Relaxed crystal structures

SrIn2Bi2 (P63/mmc), relaxed in r2SCAN+rVV10:
{"group": "P6_3/mmc", "cell": {"a": 4.644, "c": 19.033}, "sites": [["Sr", "2a", 0, 0, 0], ["In", "4f", "1/3", "2/3", 0.1766], ["Bi", "4f", "1/3", "2/3", 0.6107]]}

Ba2ZnBi2 (Ibam), relaxed in r2SCAN+rVV10:
{"group": "Ibam", "cell": {"a": 7.299, "b": 14.373, "c": 7.096}, "sites": [["Ba", "8j", 0.2071, 0.3647, 0], ["Zn", "4a", 0, 0, 0.25], ["Bi", "8j", 0.2088, 0.1129, 0]]}

Ba2MgBi2 (Ibam), relaxed in r2SCAN+rVV10:
{"group": "Ibam", "cell": {"a": 7.519, "b": 14.542, "c": 7.16}, "sites": [["Ba", "8j", 0.1911, 0.3597, 0], ["Mg", "4a", 0, 0, 0.25], ["Bi", "8j", 0.2161, 0.1145, 0]]}

Li2ThBi2 (P-3m1), relaxed in r2SCAN+rVV10:
{"group": "P-3m1", "cell": {"a": 4.636, "c": 7.577}, "sites": [["Th", "1a", 0, 0, 0], ["Li", "2d", "1/3", "2/3", 0.6251], ["Bi", "2d", "1/3", "2/3", 0.2415]]}

RaMg2Bi2 (P-3m1), relaxed in r2SCAN+rVV10:
{"group": "P-3m1", "cell": {"a": 4.895, "c": 8.469}, "sites": [["Ra", "1a", 0, 0, 0], ["Mg", "2d", "1/3", "2/3", 0.6198], ["Bi", "2d", "1/3", "2/3", 0.2712]]}
